Relaxed structures: P-4m2 AlGaAs2(100) [zincblende (110)] on F-43m AlAs(110)

1 cell of AlGaAs2(100) on 1 of AlAs(110), with [010] along [1-10]; the film is strained by +0.3% and −0.1% in the plane and +0.1% along its normal. The learned potential PET-MAD placed the film on the substrate, for up to three pairs of terminations. DFT then relaxed up to 6 Å on each side of the interface, with the rest of the substrate held and the rest of the film rigid, and the same atoms of each slab alone.

The interface (15 Al, 21 As and 6 Ga atoms), relaxed in r2SCAN+rVV10:
42
Lattice="4.0073 0 0 0 5.6672 0 0 0 53.76" pbc="T T F"
As 2 4.08 6.67
Al 4.004 5.238 7.349
Al 2.004 2.849 8.792
As 4.007 1.425 8.905
As 2.005 4.222 10.869
Al 0.002 5.653 10.908
As 0 1.417 12.891
Al 2.004 2.834 12.891
Al 0 0 14.895
As 2.004 4.25 14.895
As 0 1.417 16.898
Al 2.004 2.834 16.898
As 2.004 4.25 18.898
Al 0 5.665 18.897
As 4.007 1.414 20.899
Al 2.004 2.829 20.896
As 2.003 4.245 22.897
Al 0 5.66 22.898
As 4.006 1.415 24.895
Al 2.003 2.829 24.898
As 2.004 4.251 26.892
Ga 0 5.665 26.895
As 0 1.421 28.888
Al 2.004 2.833 28.888
Ga 0 0.006 30.888
As 2.005 4.247 30.888
As 0.002 1.434 32.887
Al 2.005 2.839 32.888
Ga 0 0.006 34.887
As 2.005 4.247 34.887
As 0.002 1.434 36.886
Al 2.005 2.839 36.887
Ga 0 0.006 38.886
As 2.005 4.247 38.886
As 0.002 1.434 40.885
Al 2.005 2.839 40.886
As 2.009 4.223 42.906
Ga 0.005 5.657 42.861
As 0.006 1.442 44.859
Al 2.01 2.852 44.98
Ga 0.001 5.257 46.414
As 2.006 4.093 47.11

The strained slab of P-4m2 AlGaAs2(100) [zincblende (110)] alone (6 Al, 12 As and 6 Ga atoms), relaxed in r2SCAN+rVV10:
24
Lattice="4.0073 0 0 0 5.6672 0 0 0 35.84" pbc="T T F"
As 0 1.242 6.684
Al 2.004 2.42 7.351
Ga 0.002 0.024 8.834
As 2.006 4.262 8.922
As 0.002 1.403 10.899
Al 2.006 2.829 10.932
Ga 0.002 0.007 12.92
As 2.007 4.248 12.92
As 0.004 1.435 14.919
Al 2.007 2.84 14.92
Ga 0.002 0.007 16.919
As 2.007 4.248 16.919
As 0.004 1.435 18.919
Al 2.007 2.84 18.919
Ga 0.002 0.007 20.918
As 2.007 4.248 20.918
As 0.004 1.435 22.918
Al 2.007 2.84 22.918
As 2.011 4.224 24.938
Ga 0.007 5.657 24.894
As 0.008 1.443 26.891
Al 2.013 2.853 27.012
Ga 0.003 5.258 28.446
As 2.008 4.094 29.142

The interface (15 Al, 21 As and 6 Ga atoms), relaxed in r2SCAN+rVV10:
42
Lattice="4.0073 0 0 0 5.6672 0 0 0 53.76" pbc="T T F"
As 2 4.08 6.671
Al 4.004 5.238 7.35
Al 2.004 2.849 8.793
As 4.007 1.425 8.906
As 2.005 4.222 10.87
Al 0.002 5.653 10.909
As 0 1.417 12.892
Al 2.004 2.834 12.892
Al 0 0 14.896
As 2.004 4.25 14.896
As 0 1.417 16.899
Al 2.004 2.834 16.899
As 2.006 4.25 18.9
Al 0.003 5.666 18.898
As 0.005 1.415 20.899
Al 2.009 2.83 20.9
As 2.01 4.252 22.898
Al 0.007 5.666 22.9
As 0.008 1.42 24.894
Ga 2.012 2.836 24.899
Al 0.009 0.004 26.892
As 2.012 4.257 26.893
As 0.01 1.421 28.89
Ga 2.014 2.836 28.89
As 2.014 4.261 30.885
Al 0.01 5.665 30.885
As 0.01 1.407 32.885
Ga 2.012 2.832 32.884
As 2.014 4.261 34.884
Al 0.01 5.665 34.885
As 0.01 1.407 36.884
Ga 2.012 2.832 36.883
As 2.014 4.261 38.883
Al 0.01 5.665 38.884
As 0.01 1.407 40.883
Ga 2.012 2.832 40.882
As 2.014 4.232 42.896
Al 0.01 5.651 42.87
As 0.015 1.419 44.869
Ga 2.019 2.847 44.962
Al 0.006 5.25 46.448
As 2.011 4.071 47.107

The strained slab of P-4m2 AlGaAs2(100) [zincblende (110)] alone (6 Al, 12 As and 6 Ga atoms), relaxed in r2SCAN+rVV10:
24
Lattice="4.0073 0 0 0 5.6672 0 0 0 35.84" pbc="T T F"
As 0.012 1.258 6.693
Ga 2.015 2.424 7.39
Al 0.012 0.021 8.828
As 2.016 4.272 8.942
As 0.013 1.395 10.896
Ga 2.017 2.822 10.942
Al 0.011 0 12.918
As 2.016 4.262 12.917
As 0.012 1.408 14.917
Ga 2.014 2.834 14.917
Al 0.011 0 16.917
As 2.016 4.262 16.916
As 0.012 1.408 18.916
Ga 2.014 2.834 18.916
Al 0.011 0 20.916
As 2.016 4.262 20.916
As 0.012 1.408 22.915
Ga 2.014 2.834 22.915
As 2.016 4.234 24.929
Al 0.012 5.653 24.902
As 0.016 1.42 26.902
Ga 2.021 2.848 26.995
Al 0.008 5.251 28.48
As 2.013 4.072 29.14
